Relaxed structures from a DFT study of these cases:
- tetrakis(tert-butoxo)hafnium adsorbed on a full inhibitor layer of aniline (bound by aniline → C6H6N* + ½ H2; 5.4 per nm²) on bare Cu(111)
- the reaction [C6H6N]* + Hf(OtBu)4 → OtBu* + [C6H6N]Hf(OtBu)3 (Hf(OtBu)4 = tetrakis(tert-butoxo)hafnium) at a full inhibitor layer of aniline (bound by aniline → C6H6N* + ½ H2; 5.4 per nm²) on bare Cu(111)
- the reaction Hf(OtBu)4 → C16H35HfO4* + H* (by C-H scission; Hf(OtBu)4 = tetrakis(tert-butoxo)hafnium) at a full inhibitor layer of aniline (bound by aniline → C6H6N* + ½ H2; 5.4 per nm²) on bare Cu(111)
- tetrakis(tert-butoxo)hafnium adsorbed on a full inhibitor layer of aniline (bound by aniline → C6H6N* + ½ H2; 5.4 per nm²), less one molecule per cell, on bare Cu(111)
- the reaction Hf(OtBu)4 → C16H35HfO4* + H* (by C-H scission; Hf(OtBu)4 = tetrakis(tert-butoxo)hafnium) at a full inhibitor layer of aniline (bound by aniline → C6H6N* + ½ H2; 5.4 per nm²), less one molecule per cell, on bare Cu(111)
- the reaction [C6H6N]* + Hf(OtBu)4 → OtBu* + [C6H6N]Hf(OtBu)3 (Hf(OtBu)4 = tetrakis(tert-butoxo)hafnium) at a full inhibitor layer of aniline (bound by aniline → C6H6N* + ½ H2; 5.4 per nm²), less one molecule per cell, on bare Cu(111)
- the reaction Hf(OtBu)4 → Hf(OtBu)3* + OtBu* (Hf(OtBu)4 = tetrakis(tert-butoxo)hafnium) at a full inhibitor layer of aniline (bound by aniline → C6H6N* + ½ H2; 5.4 per nm²), less one molecule per cell, on bare Cu(111)

They can include metastable forms and reference structures, such as a clean host or a free molecule. Learned potentials proposed many of the starting structures, and made any amorphous part.

A slab (C40Cu108H45N6O), relaxed in r2SCAN+rVV10 with the first 54 atoms held:
200
Lattice="13.0813 0 0 -6.5407 11.3288 0 0 0 32.5" pbc="T T F"
Cu 2.907 0 6
Cu 7.267 0 6
Cu 11.628 0 6
Cu 0.727 1.259 6
Cu 5.087 1.259 6
Cu 9.448 1.259 6
Cu -1.454 2.518 6
Cu 2.907 2.518 6
Cu 7.267 2.518 6
Cu 0.727 3.776 6
Cu 5.087 3.776 6
Cu 9.448 3.776 6
Cu -1.454 5.035 6
Cu 2.907 5.035 6
Cu 7.267 5.035 6
Cu -3.634 6.294 6
Cu 0.727 6.294 6
Cu 5.087 6.294 6
Cu -1.454 7.553 6
Cu 2.907 7.553 6
Cu 7.267 7.553 6
Cu -3.634 8.811 6
Cu 0.727 8.811 6
Cu 5.087 8.811 6
Cu -5.814 10.07 6
Cu -1.453 10.07 6
Cu 2.907 10.07 6
Cu 1.454 0 8.056
Cu 5.814 0 8.056
Cu 10.174 0 8.056
Cu -0.727 1.259 8.056
Cu 3.634 1.259 8.056
Cu 7.994 1.259 8.056
Cu 1.454 2.518 8.056
Cu 5.814 2.518 8.056
Cu 10.174 2.518 8.056
Cu -0.727 3.776 8.056
Cu 3.634 3.776 8.056
Cu 7.994 3.776 8.056
Cu -2.907 5.035 8.056
Cu 1.454 5.035 8.056
Cu 5.814 5.035 8.056
Cu -0.727 6.294 8.056
Cu 3.634 6.294 8.056
Cu 7.994 6.294 8.056
Cu -2.907 7.553 8.056
Cu 1.454 7.553 8.056
Cu 5.814 7.553 8.056
Cu -5.087 8.811 8.056
Cu -0.727 8.811 8.056
Cu 3.634 8.811 8.056
Cu -2.907 10.07 8.056
Cu 1.454 10.07 8.056
Cu 5.814 10.07 8.056
Cu 8.678 0.018 10.076
Cu 6.539 1.23 10.085
Cu 10.893 1.235 10.071
Cu 0.008 2.464 10.11
Cu 4.367 2.497 10.083
Cu 8.716 2.517 10.065
Cu -2.17 3.758 10.074
Cu 2.192 3.757 10.111
Cu 6.505 3.764 10.1
Cu 0.009 5.04 10.089
Cu 4.325 5.01 10.129
Cu 8.735 5.04 10.106
Cu -2.21 6.286 10.124
Cu 2.187 6.304 10.128
Cu 6.544 6.284 10.101
Cu 4.349 7.544 10.089
Cu 8.704 7.531 10.095
Cu -2.157 8.796 10.084
Cu 2.146 8.812 10.102
Cu 4.366 10.038 10.085
Cu -4.371 10.072 10.087
Cu -0.002 10.078 10.109
Cu -6.533 11.319 10.105
Cu -2.212 11.293 10.139
Cu 2.19 1.259 10.159
Cu 0.021 7.536 10.153
Cu 6.516 8.756 10.171
Cu 5.125 1.203 12.044
Cu 7.309 2.502 12.046
Cu 0.702 3.712 12.046
Cu -3.609 8.818 12.016
Cu 2.851 10.208 11.994
Cu 11.615 0.012 12.093
Cu 9.463 1.295 12.09
Cu 11.621 2.486 12.114
Cu 9.467 3.755 12.106
Cu -1.474 4.989 12.095
Cu 7.269 4.98 12.086
Cu 5.097 6.267 12.066
Cu -1.465 7.483 12.121
Cu 2.919 7.638 12.131
Cu 7.247 10.01 12.087
Cu 3.015 2.547 12.165
Cu 5.127 3.78 12.214
Cu 2.858 5.074 12.184
Cu 0.713 6.253 12.228
Cu 0.731 8.867 12.182
Cu -1.477 10.047 12.169
Cu 0.741 1.217 12.27
Cu -3.623 6.287 12.278
Cu 7.264 7.484 12.274
Cu 5.093 8.81 12.253
Cu -3.64 11.278 12.283
H 6.37 1.611 13.741
N 3.749 8.559 13.739
N -0.196 9.739 13.685
N 1.835 5.641 13.84
N 1.892 0.736 13.858
N 4.198 3.216 13.871
H 0.365 3.323 13.945
N 8.5 7.104 13.85
H 3.231 9.423 13.92
H 0.074 10.682 13.949
H 2.489 1.518 14.131
H -4.303 8.05 14.113
H 3.576 3.931 14.246
H 8.395 4.424 14.207
H 2.342 6.45 14.192
H -0.082 7.145 14.198
H 6.437 10.251 14.201
H 5.26 6.41 14.323
C 6.009 1.815 14.764
C -0.792 9.08 14.769
C 4.902 2.658 14.941
C 0.595 3.79 14.909
C -0.709 7.692 14.897
C 1.35 4.965 14.976
C 3.964 7.997 15.007
C 1.462 0.143 15.056
C 8.286 5.011 15.122
C 8.31 6.407 15.057
C 6.954 10.55 15.118
C 4.77 6.869 15.186
H -1.832 10.826 15.543
H 7.58 0.656 15.658
C -1.55 9.797 15.742
C 6.706 1.279 15.836
H -0.485 2.262 15.943
C 0.098 3.171 16.046
H -1.213 5.929 16.014
C -1.308 7.007 15.956
H 2.717 9.444 16.024
C 3.366 8.579 16.136
H 2.878 1.241 16.242
H 8.195 8.203 16.222
C 2.066 0.524 16.264
C 4.531 2.946 16.269
C 8.195 4.358 16.341
C 1.602 5.488 16.253
H 2.157 6.412 16.343
C 8.191 7.121 16.255
C 6.518 10.046 16.336
H 8.209 3.277 16.362
H 3.682 3.602 16.445
H 5.706 9.334 16.356
C 4.996 6.358 16.454
H 5.637 5.493 16.566
C -2.116 9.099 16.839
C -1.969 7.701 16.95
C 6.316 1.561 17.142
C 5.227 2.406 17.341
C 0.358 3.704 17.304
Cu -0.271 9.813 17.301
C 1.119 4.866 17.394
C 3.611 8.078 17.405
C 1.624 0.027 17.48
C 8.095 5.077 17.528
C 8.079 6.466 17.471
H -2.802 9.623 17.497
C -5.971 10.449 17.528
C 4.431 6.966 17.573
H -2.407 7.178 17.788
H 6.872 1.139 17.97
H -0.024 3.218 18.193
H 3.128 8.569 18.24
H 4.913 2.655 18.349
H 2.102 0.365 18.393
H 1.327 5.311 18.361
H 7.984 7.053 18.379
O 1.112 10.068 18.422
H 8.023 4.559 18.477
H 6.749 10.061 18.473
H 4.627 6.569 18.563
H -0.133 8.005 19.593
H 1.616 7.789 19.715
C 0.967 9.855 19.809
H -1.152 10.3 19.861
C 0.769 8.363 20.098
H 3.111 9.804 20.113
H 6.428 0.374 20.161
H 8.935 0.082 20.254
C -0.234 10.635 20.356
C 2.245 10.355 20.485
H 0.671 8.164 21.169
H -0.356 10.494 21.434
H 2.201 10.235 21.57
